Relaxed structures: Pm-3m CoAl(100) on Pbca PdS2(001)

4 cells of CoAl(100) on 1 of PdS2(001), with [001] along [100]; the film is strained by −1.3% and −2.7% in the plane and +1.6% along its normal. The learned potential PET-MAD placed the film on the substrate, for up to three pairs of terminations. DFT then relaxed up to 6 Å on each side of the interface, with the rest of the substrate held and the rest of the film rigid, and the same atoms of each slab alone.

The interface (20 Al, 20 Co, 12 Pd and 24 S atoms), relaxed in r2SCAN+rVV10:
76
Lattice="5.4799 0 0 0 5.5589 0 0 0 48" pbc="T T F"
S 3.313 2.149 6.854
S 4.91 4.926 6.855
Pd 5.473 2.764 7.504
Pd 2.749 5.544 7.5
S 0.579 0.596 8.087
S 2.164 3.379 8.086
S 3.317 0.614 10.597
S 4.904 3.392 10.597
Pd 0 0 11.204
Pd 2.74 2.779 11.204
S 0.574 2.168 11.821
S 2.166 4.947 11.821
S 3.314 2.168 14.358
S 4.906 4.947 14.358
Pd 2.74 0 14.975
Pd 0 2.779 14.975
S 0.574 0.612 15.592
S 2.166 3.391 15.592
S 3.314 0.612 18.13
S 4.906 3.391 18.13
Pd 0 0 18.746
Pd 2.74 2.779 18.746
S 0.574 2.168 19.363
S 2.166 4.947 19.363
S 3.314 2.168 21.901
S 4.906 4.947 21.901
Pd 0.007 2.781 22.506
Pd 2.756 5.557 22.56
S 0.576 0.613 23.137
S 2.172 3.375 23.173
S 3.446 0.777 25.154
Pd 2.796 2.98 25.663
Pd 0.128 0.249 25.773
S 4.966 3.627 26.084
S 2.281 5.094 26.456
S 1.091 1.937 27.393
Co 5.166 3.361 28.236
Co 2.46 3.344 28.288
Co 2.436 0.48 28.364
Co 5.217 0.534 28.356
Al 3.833 1.934 29.726
Al 1.085 1.935 29.846
Al 1.078 4.693 29.759
Al 3.834 4.705 29.784
Co 2.461 0.542 31.209
Co 5.194 0.54 31.212
Co 2.463 3.319 31.209
Co 5.193 3.317 31.209
Al 1.089 1.929 32.649
Al 3.827 1.928 32.639
Al 1.089 4.709 32.637
Al 3.827 4.71 32.644
Co 2.458 0.539 34.077
Co 5.198 0.539 34.077
Co 2.458 3.319 34.077
Co 5.198 3.319 34.077
Al 1.088 1.929 35.508
Al 3.828 1.929 35.508
Al 1.088 4.709 35.508
Al 3.828 4.709 35.508
Co 2.459 0.54 36.926
Co 5.199 0.54 36.926
Co 2.459 3.319 36.926
Co 5.199 3.319 36.926
Al 1.087 1.929 38.346
Al 3.827 1.929 38.346
Al 1.087 4.708 38.346
Al 3.827 4.708 38.346
Co 2.457 0.54 39.817
Co 5.197 0.54 39.817
Co 2.457 3.319 39.817
Co 5.197 3.319 39.817
Al 1.087 1.931 41.181
Al 3.826 1.931 41.181
Al 1.087 4.71 41.181
Al 3.826 4.71 41.181

The strained slab of Pm-3m CoAl(100) alone (20 Al and 20 Co atoms), relaxed in r2SCAN+rVV10:
40
Lattice="5.4799 0 0 0 5.5589 0 0 0 25.92" pbc="T T F"
Co 2.46 0.531 6.56
Co 5.202 0.53 6.56
Co 2.46 3.314 6.56
Co 5.202 3.315 6.559
Al 1.091 1.922 7.882
Al 3.831 1.923 7.881
Al 1.091 4.702 7.885
Al 3.831 4.702 7.884
Co 2.461 0.533 9.351
Co 5.201 0.533 9.351
Co 2.461 3.312 9.351
Co 5.201 3.312 9.351
Al 1.091 1.922 10.76
Al 3.831 1.922 10.761
Al 1.091 4.702 10.76
Al 3.831 4.702 10.76
Co 2.461 0.533 12.197
Co 5.201 0.533 12.197
Co 2.461 3.312 12.197
Co 5.201 3.312 12.197
Al 1.091 1.922 13.628
Al 3.831 1.922 13.628
Al 1.091 4.702 13.628
Al 3.831 4.702 13.628
Co 2.462 0.533 15.047
Co 5.202 0.533 15.047
Co 2.462 3.312 15.047
Co 5.202 3.312 15.047
Al 1.09 1.922 16.467
Al 3.83 1.922 16.467
Al 1.09 4.702 16.467
Al 3.83 4.702 16.467
Co 2.46 0.533 17.937
Co 5.2 0.533 17.937
Co 2.46 3.312 17.937
Co 5.2 3.312 17.937
Al 1.09 1.924 19.302
Al 3.83 1.924 19.302
Al 1.09 4.704 19.302
Al 3.83 4.704 19.302

The interface (20 Al, 20 Co, 12 Pd and 24 S atoms), relaxed in r2SCAN+rVV10:
76
Lattice="5.4799 0 0 0 5.5589 0 0 0 48" pbc="T T F"
S 3.313 2.149 6.607
S 4.91 4.926 6.607
Pd 5.473 2.764 7.257
Pd 2.749 5.544 7.253
S 0.579 0.596 7.84
S 2.164 3.379 7.839
S 3.317 0.614 10.349
S 4.904 3.392 10.35
Pd 0 0 10.957
Pd 2.74 2.779 10.957
S 0.574 2.168 11.573
S 2.166 4.947 11.573
S 3.314 2.168 14.111
S 4.906 4.947 14.111
Pd 2.74 0 14.728
Pd 0 2.779 14.728
S 0.574 0.612 15.345
S 2.166 3.391 15.345
S 3.314 0.612 17.882
S 4.906 3.391 17.882
Pd 0 0 18.499
Pd 2.74 2.779 18.499
S 0.574 2.168 19.116
S 2.166 4.947 19.116
S 3.314 2.168 21.654
S 4.906 4.947 21.654
Pd 5.477 2.775 22.285
Pd 2.743 5.554 22.285
S 0.569 0.602 22.903
S 2.171 3.382 22.903
S 3.316 0.686 25.228
S 4.911 3.466 25.224
Pd 0.01 0.057 25.988
Pd 2.738 2.837 25.989
S 0.528 2.265 26.485
S 2.219 5.045 26.488
Al 2.751 2.658 28.638
Al 0 5.438 28.638
Al 0.008 2.671 28.707
Al 2.742 5.451 28.708
Co 4.118 1.27 30.048
Co 4.112 4.049 30.049
Co 1.372 1.272 30.06
Co 1.377 4.051 30.06
Al 0.006 2.659 31.538
Al 2.744 2.658 31.532
Al 0.006 5.437 31.532
Al 2.744 5.439 31.538
Co 1.375 1.268 32.964
Co 4.116 1.268 32.959
Co 1.375 4.047 32.964
Co 4.114 4.048 32.959
Al 0.005 2.657 34.396
Al 2.745 2.657 34.396
Al 0.005 5.437 34.396
Al 2.745 5.437 34.396
Co 1.375 1.268 35.827
Co 4.115 1.268 35.827
Co 1.375 4.047 35.827
Co 4.115 4.047 35.827
Al 0.005 2.658 37.24
Al 2.744 2.658 37.24
Al 0.005 5.437 37.24
Al 2.744 5.437 37.24
Co 1.375 1.268 38.642
Co 4.115 1.268 38.642
Co 1.375 4.047 38.642
Co 4.115 4.047 38.642
Al 0.004 2.657 40.101
Al 2.744 2.657 40.101
Al 0.004 5.437 40.101
Al 2.744 5.437 40.101
Co 1.374 1.267 41.402
Co 4.114 1.267 41.402
Co 1.374 4.046 41.402
Co 4.114 4.046 41.402

The strained slab of Pm-3m CoAl(100) alone (20 Al and 20 Co atoms), relaxed in r2SCAN+rVV10:
40
Lattice="5.4799 0 0 0 5.5589 0 0 0 25.92" pbc="T T F"
Al 0.005 2.628 6.496
Al 2.745 2.628 6.496
Al 0.005 5.407 6.496
Al 2.745 5.407 6.496
Co 1.375 1.238 7.899
Co 4.115 1.238 7.898
Co 1.375 4.018 7.898
Co 4.115 4.018 7.898
Al 0.005 2.628 9.411
Al 2.745 2.628 9.411
Al 0.005 5.407 9.411
Al 2.745 5.407 9.411
Co 1.375 1.238 10.861
Co 4.115 1.238 10.861
Co 1.375 4.018 10.861
Co 4.115 4.018 10.861
Al 0.005 2.628 12.294
Al 2.745 2.628 12.294
Al 0.005 5.407 12.294
Al 2.745 5.407 12.294
Co 1.375 1.238 13.725
Co 4.115 1.238 13.725
Co 1.375 4.018 13.725
Co 4.115 4.018 13.725
Al 0.004 2.628 15.138
Al 2.744 2.628 15.138
Al 0.004 5.408 15.138
Al 2.744 5.408 15.138
Co 1.375 1.238 16.54
Co 4.115 1.238 16.54
Co 1.375 4.018 16.54
Co 4.115 4.018 16.54
Al 0.004 2.628 17.998
Al 2.744 2.628 17.998
Al 0.004 5.407 17.998
Al 2.744 5.407 17.998
Co 1.374 1.238 19.3
Co 4.114 1.238 19.3
Co 1.374 4.017 19.3
Co 4.114 4.017 19.3
